Relaxed surfaces of BaLaCuTe3 (Pnma)

Miller indices refer to the conventional cell with roughly a = 11.8 Å, b = 4.5 Å, c = 14.7 Å. A slab's termination, or an adsorbate's site, needn't be the most stable one. Unless it was free, the lattice is the bulk crystal's, which may come from another functional.

A (101) slab (4 Ba, 4 Cu, 4 La and 12 Te atoms), relaxed in r2SCAN+rVV10 with the first 8 atoms held:
24
Lattice="4.52 0 0 0 18.9782 0 0 0 25.8872" pbc="T T F"
Te 1.13 10.403 11.358
Te 1.13 5.468 12.209
Te 3.39 1.742 12.384
Cu 1.13 14.694 12.727
Cu 3.39 4.284 13.16
Te 1.13 17.236 13.504
Te 3.39 13.51 13.678
Te 3.39 8.576 14.529
Cu 3.39 1.535 8.493
Te 1.13 0.197 8.602
Te 3.39 4.168 8.58
Te 1.13 14.744 10.089
La 1.13 2.873 10.281
La 3.39 12.671 10.774
Ba 3.39 17.568 10.79
Ba 3.39 7.708 11.098
Ba 1.13 11.27 14.789
Ba 1.13 1.411 15.097
La 1.13 6.307 15.113
La 3.39 16.105 15.607
Te 3.39 4.234 15.798
Te 1.13 14.81 17.307
Te 3.39 18.781 17.285
Cu 1.13 17.443 17.394

A (101) slab with O added as an adsorbate (8 Ba, 8 Cu, 8 La, 1 O and 24 Te atoms), relaxed in r2SCAN+rVV10 with the first 32 atoms held:
49
Lattice="9.04 0 0 0 18.9782 0 0 0 25.8872" pbc="T T F"
Cu 3.39 1.535 7.243
Cu 7.91 1.535 7.243
Te 3.39 4.168 7.33
Te 7.91 4.168 7.33
Te 1.13 0.197 7.352
Te 5.65 0.197 7.352
Te 1.13 14.744 8.839
Te 5.65 14.744 8.839
La 1.13 2.873 9.031
La 5.65 2.873 9.031
La 3.39 12.671 9.524
La 7.91 12.671 9.524
Ba 3.39 17.568 9.54
Ba 7.91 17.568 9.54
Ba 3.39 7.708 9.848
Ba 7.91 7.708 9.848
Te 1.13 10.403 10.108
Te 5.65 10.403 10.108
Te 1.13 5.468 10.959
Te 5.65 5.468 10.959
Te 3.39 1.742 11.134
Te 7.91 1.742 11.134
Cu 1.13 14.694 11.477
Cu 5.65 14.694 11.477
Cu 3.39 4.284 11.91
Cu 7.91 4.284 11.91
Te 1.13 17.236 12.254
Te 5.65 17.236 12.254
Te 3.39 13.51 12.428
Te 7.91 13.51 12.428
Te 3.39 8.576 13.279
Te 7.91 8.576 13.279
Ba 1.13 11.261 13.526
Ba 5.65 11.274 13.539
Ba 5.649 1.426 13.783
Ba 1.129 1.472 13.801
La 1.13 6.314 13.86
La 5.65 6.313 13.86
La 3.261 16.041 14.441
La 8.031 16.042 14.44
Te 3.391 4.24 14.547
Te 7.909 4.241 14.547
O 1.124 15.905 15.432
Cu 1.127 17.865 16.042
Te 3.456 18.843 16.014
Te 7.839 18.844 16.015
Te 1.131 13.919 16.103
Te 5.649 14.823 16.073
Cu 5.645 17.411 16.075

A (101) slab with O added as an adsorbate (8 Ba, 8 Cu, 8 La, 1 O and 24 Te atoms), relaxed in r2SCAN+rVV10 with the first 32 atoms held:
49
Lattice="9.04 0 0 0 18.9782 0 0 0 25.8872" pbc="T T F"
Cu 3.39 1.535 7.243
Cu 7.91 1.535 7.243
Te 3.39 4.168 7.33
Te 7.91 4.168 7.33
Te 1.13 0.197 7.352
Te 5.65 0.197 7.352
Te 1.13 14.744 8.839
Te 5.65 14.744 8.839
La 1.13 2.873 9.031
La 5.65 2.873 9.031
La 3.39 12.671 9.524
La 7.91 12.671 9.524
Ba 3.39 17.568 9.54
Ba 7.91 17.568 9.54
Ba 3.39 7.708 9.848
Ba 7.91 7.708 9.848
Te 1.13 10.403 10.108
Te 5.65 10.403 10.108
Te 1.13 5.468 10.959
Te 5.65 5.468 10.959
Te 3.39 1.742 11.134
Te 7.91 1.742 11.134
Cu 1.13 14.694 11.477
Cu 5.65 14.694 11.477
Cu 3.39 4.284 11.91
Cu 7.91 4.284 11.91
Te 1.13 17.236 12.254
Te 5.65 17.236 12.254
Te 3.39 13.51 12.428
Te 7.91 13.51 12.428
Te 3.39 8.576 13.279
Te 7.91 8.576 13.279
Ba 1.135 11.278 13.537
Ba 5.645 11.278 13.537
Ba 1.225 1.307 13.87
Ba 5.55 1.308 13.868
La 1.123 6.292 13.862
La 5.658 6.291 13.862
La 7.909 16.077 14.373
La 3.391 16.371 14.369
Te 7.911 4.206 14.54
Te 3.391 4.206 14.554
O 3.396 18.84 14.604
Te 1.177 14.742 15.983
Te 5.601 14.739 15.983
Te 7.906 18.718 16.132
Cu 1.054 17.293 16.403
Cu 5.724 17.289 16.404
Te 3.39 18.603 16.626

A (101) slab with O added as an adsorbate (8 Ba, 8 Cu, 8 La, 1 O and 24 Te atoms), relaxed in r2SCAN+rVV10 with the first 32 atoms held:
49
Lattice="9.04 0 0 0 18.9782 0 0 0 25.8872" pbc="T T F"
Cu 3.39 1.535 7.243
Cu 7.91 1.535 7.243
Te 3.39 4.168 7.33
Te 7.91 4.168 7.33
Te 1.13 0.197 7.352
Te 5.65 0.197 7.352
Te 1.13 14.744 8.839
Te 5.65 14.744 8.839
La 1.13 2.873 9.031
La 5.65 2.873 9.031
La 3.39 12.671 9.524
La 7.91 12.671 9.524
Ba 3.39 17.568 9.54
Ba 7.91 17.568 9.54
Ba 3.39 7.708 9.848
Ba 7.91 7.708 9.848
Te 1.13 10.403 10.108
Te 5.65 10.403 10.108
Te 1.13 5.468 10.959
Te 5.65 5.468 10.959
Te 3.39 1.742 11.134
Te 7.91 1.742 11.134
Cu 1.13 14.694 11.477
Cu 5.65 14.694 11.477
Cu 3.39 4.284 11.91
Cu 7.91 4.284 11.91
Te 1.13 17.236 12.254
Te 5.65 17.236 12.254
Te 3.39 13.51 12.428
Te 7.91 13.51 12.428
Te 3.39 8.576 13.279
Te 7.91 8.576 13.279
Ba 1.135 11.21 13.507
Ba 5.645 11.21 13.507
Ba 1.253 1.302 13.829
Ba 5.527 1.302 13.829
La 0.971 6.266 13.974
La 5.81 6.266 13.975
Te 7.91 3.863 14.37
La 3.39 16.075 14.379
La 7.91 16.091 14.357
Te 3.39 4.249 14.553
O 7.91 5.815 15.026
Te 7.91 18.81 15.98
Te 1.119 14.83 16.093
Te 5.661 14.83 16.093
Te 3.39 18.747 16.086
Cu 1.112 17.441 16.158
Cu 5.669 17.441 16.158

A (101) slab with S added as an adsorbate (8 Ba, 8 Cu, 8 La, 1 S and 24 Te atoms), relaxed in r2SCAN+rVV10 with the first 32 atoms held:
49
Lattice="9.04 0 0 0 18.9782 0 0 0 25.8872" pbc="T T F"
Cu 3.39 1.535 7.243
Cu 7.91 1.535 7.243
Te 3.39 4.168 7.33
Te 7.91 4.168 7.33
Te 1.13 0.197 7.352
Te 5.65 0.197 7.352
Te 1.13 14.744 8.839
Te 5.65 14.744 8.839
La 1.13 2.873 9.031
La 5.65 2.873 9.031
La 3.39 12.671 9.524
La 7.91 12.671 9.524
Ba 3.39 17.568 9.54
Ba 7.91 17.568 9.54
Ba 3.39 7.708 9.848
Ba 7.91 7.708 9.848
Te 1.13 10.403 10.108
Te 5.65 10.403 10.108
Te 1.13 5.468 10.959
Te 5.65 5.468 10.959
Te 3.39 1.742 11.134
Te 7.91 1.742 11.134
Cu 1.13 14.694 11.477
Cu 5.65 14.694 11.477
Cu 3.39 4.284 11.91
Cu 7.91 4.284 11.91
Te 1.13 17.236 12.254
Te 5.65 17.236 12.254
Te 3.39 13.51 12.428
Te 7.91 13.51 12.428
Te 3.39 8.576 13.279
Te 7.91 8.576 13.279
Ba 1.129 11.231 13.511
Ba 5.649 11.255 13.488
Ba 5.652 1.482 13.75
Ba 1.131 1.506 13.785
La 1.13 6.317 13.86
La 5.65 6.318 13.86
La 3.269 16.069 14.473
La 8.038 16.061 14.476
Te 3.391 4.26 14.55
Te 7.909 4.26 14.55
S 1.148 14.138 15.071
Te 3.469 18.947 15.925
Te 7.839 18.944 15.925
Te 5.649 14.891 16.105
Cu 5.653 17.499 16.073
Cu 1.137 17.918 16.1
Te 1.103 15.541 17.045

A (101) slab with S added as an adsorbate (8 Ba, 8 Cu, 8 La, 1 S and 24 Te atoms), relaxed in r2SCAN+rVV10 with the first 32 atoms held:
49
Lattice="9.04 0 0 0 18.9782 0 0 0 25.8872" pbc="T T F"
Cu 3.39 1.535 7.243
Cu 7.91 1.535 7.243
Te 3.39 4.168 7.33
Te 7.91 4.168 7.33
Te 1.13 0.197 7.352
Te 5.65 0.197 7.352
Te 1.13 14.744 8.839
Te 5.65 14.744 8.839
La 1.13 2.873 9.031
La 5.65 2.873 9.031
La 3.39 12.671 9.524
La 7.91 12.671 9.524
Ba 3.39 17.568 9.54
Ba 7.91 17.568 9.54
Ba 3.39 7.708 9.848
Ba 7.91 7.708 9.848
Te 1.13 10.403 10.108
Te 5.65 10.403 10.108
Te 1.13 5.468 10.959
Te 5.65 5.468 10.959
Te 3.39 1.742 11.134
Te 7.91 1.742 11.134
Cu 1.13 14.694 11.477
Cu 5.65 14.694 11.477
Cu 3.39 4.284 11.91
Cu 7.91 4.284 11.91
Te 1.13 17.236 12.254
Te 5.65 17.236 12.254
Te 3.39 13.51 12.428
Te 7.91 13.51 12.428
Te 3.39 8.576 13.279
Te 7.91 8.576 13.279
Ba 1.127 11.232 13.528
Ba 5.653 11.232 13.528
Ba 1.233 1.276 13.861
Ba 5.546 1.275 13.862
La 1.059 6.294 13.966
La 5.716 6.294 13.966
Te 7.909 3.838 14.376
La 3.39 16.063 14.375
La 7.91 16.078 14.361
Te 3.386 4.217 14.551
S 7.907 5.82 15.814
Te 7.91 18.752 16.034
Te 1.123 14.77 16.06
Te 5.656 14.776 16.065
Te 3.388 18.71 16.109
Cu 1.117 17.387 16.177
Cu 5.663 17.39 16.178

A (101) slab (8 Ba, 8 Cu, 8 La and 24 Te atoms), relaxed in r2SCAN+rVV10 with the first 32 atoms held:
48
Lattice="9.04 0 0 0 18.9782 0 0 0 25.8872" pbc="T T F"
Cu 3.39 1.535 7.243
Cu 7.91 1.535 7.243
Te 3.39 4.168 7.33
Te 7.91 4.168 7.33
Te 1.13 0.197 7.352
Te 5.65 0.197 7.352
Te 1.13 14.744 8.839
Te 5.65 14.744 8.839
La 1.13 2.873 9.031
La 5.65 2.873 9.031
La 3.39 12.671 9.524
La 7.91 12.671 9.524
Ba 3.39 17.568 9.54
Ba 7.91 17.568 9.54
Ba 3.39 7.708 9.848
Ba 7.91 7.708 9.848
Te 1.13 10.403 10.108
Te 5.65 10.403 10.108
Te 1.13 5.468 10.959
Te 5.65 5.468 10.959
Te 3.39 1.742 11.134
Te 7.91 1.742 11.134
Cu 1.13 14.694 11.477
Cu 5.65 14.694 11.477
Cu 3.39 4.284 11.91
Cu 7.91 4.284 11.91
Te 1.13 17.236 12.254
Te 5.65 17.236 12.254
Te 3.39 13.51 12.428
Te 7.91 13.51 12.428
Te 3.39 8.576 13.279
Te 7.91 8.576 13.279
Ba 1.13 11.27 13.536
Ba 5.65 11.267 13.532
Ba 1.129 1.409 13.847
Ba 5.651 1.409 13.849
La 1.13 6.305 13.862
La 5.65 6.305 13.863
La 3.392 16.108 14.358
La 7.908 16.107 14.358
Te 3.39 4.233 14.547
Te 7.91 4.233 14.547
Te 3.389 18.782 16.035
Te 7.911 18.781 16.036
Te 1.131 14.804 16.051
Te 5.65 14.813 16.061
Cu 5.65 17.439 16.148
Cu 1.13 17.433 16.15

A (101) slab (8 Ba, 8 Cu, 8 La and 24 Te atoms), relaxed in HSE06+D4 with the first 32 atoms held:
48
Lattice="9.04 0 0 0 18.9782 0 0 0 25.8872" pbc="T T F"
Cu 3.39 1.535 7.243
Cu 7.91 1.535 7.243
Te 3.39 4.168 7.33
Te 7.91 4.168 7.33
Te 1.13 0.197 7.352
Te 5.65 0.197 7.352
Te 1.13 14.744 8.839
Te 5.65 14.744 8.839
La 1.13 2.873 9.031
La 5.65 2.873 9.031
La 3.39 12.671 9.524
La 7.91 12.671 9.524
Ba 3.39 17.568 9.54
Ba 7.91 17.568 9.54
Ba 3.39 7.708 9.848
Ba 7.91 7.708 9.848
Te 1.13 10.403 10.108
Te 5.65 10.403 10.108
Te 1.13 5.468 10.959
Te 5.65 5.468 10.959
Te 3.39 1.742 11.134
Te 7.91 1.742 11.134
Cu 1.13 14.694 11.477
Cu 5.65 14.694 11.477
Cu 3.39 4.284 11.91
Cu 7.91 4.284 11.91
Te 1.13 17.236 12.254
Te 5.65 17.236 12.254
Te 3.39 13.51 12.428
Te 7.91 13.51 12.428
Te 3.39 8.576 13.279
Te 7.91 8.576 13.279
Ba 1.13 11.268 13.514
Ba 5.65 11.268 13.514
Ba 1.13 1.412 13.812
Ba 5.65 1.412 13.812
La 1.13 6.313 13.85
La 5.65 6.313 13.85
La 3.39 16.117 14.329
La 7.91 16.117 14.329
Te 3.39 4.263 14.552
Te 7.91 4.263 14.552
Te 1.13 14.794 15.982
Te 5.65 14.794 15.982
Te 3.39 18.797 15.961
Te 7.91 18.797 15.961
Cu 1.13 17.44 16.153
Cu 5.65 17.44 16.153

A (101) slab with O added as an adsorbate (8 Ba, 8 Cu, 8 La, 1 O and 24 Te atoms), relaxed in HSE06+D4 with the first 32 atoms held:
49
Lattice="9.04 0 0 0 18.9782 0 0 0 25.8872" pbc="T T F"
Cu 3.39 1.535 7.243
Cu 7.91 1.535 7.243
Te 3.39 4.168 7.33
Te 7.91 4.168 7.33
Te 1.13 0.197 7.352
Te 5.65 0.197 7.352
Te 1.13 14.744 8.839
Te 5.65 14.744 8.839
La 1.13 2.873 9.031
La 5.65 2.873 9.031
La 3.39 12.671 9.524
La 7.91 12.671 9.524
Ba 3.39 17.568 9.54
Ba 7.91 17.568 9.54
Ba 3.39 7.708 9.848
Ba 7.91 7.708 9.848
Te 1.13 10.403 10.108
Te 5.65 10.403 10.108
Te 1.13 5.468 10.959
Te 5.65 5.468 10.959
Te 3.39 1.742 11.134
Te 7.91 1.742 11.134
Cu 1.13 14.694 11.477
Cu 5.65 14.694 11.477
Cu 3.39 4.284 11.91
Cu 7.91 4.284 11.91
Te 1.13 17.236 12.254
Te 5.65 17.236 12.254
Te 3.39 13.51 12.428
Te 7.91 13.51 12.428
Te 3.39 8.576 13.279
Te 7.91 8.576 13.279
Ba 1.13 11.262 13.513
Ba 5.65 11.272 13.52
Ba 5.65 1.427 13.745
Ba 1.13 1.474 13.764
La 1.13 6.317 13.848
La 5.65 6.315 13.848
La 3.26 16.052 14.403
La 8.039 16.053 14.401
Te 3.39 4.264 14.554
Te 7.91 4.264 14.554
O 1.129 15.812 15.342
Te 3.46 18.85 15.93
Te 7.839 18.851 15.93
Te 5.65 14.797 15.973
Cu 1.129 17.88 16.039
Te 1.131 13.886 16.073
Cu 5.65 17.404 16.068
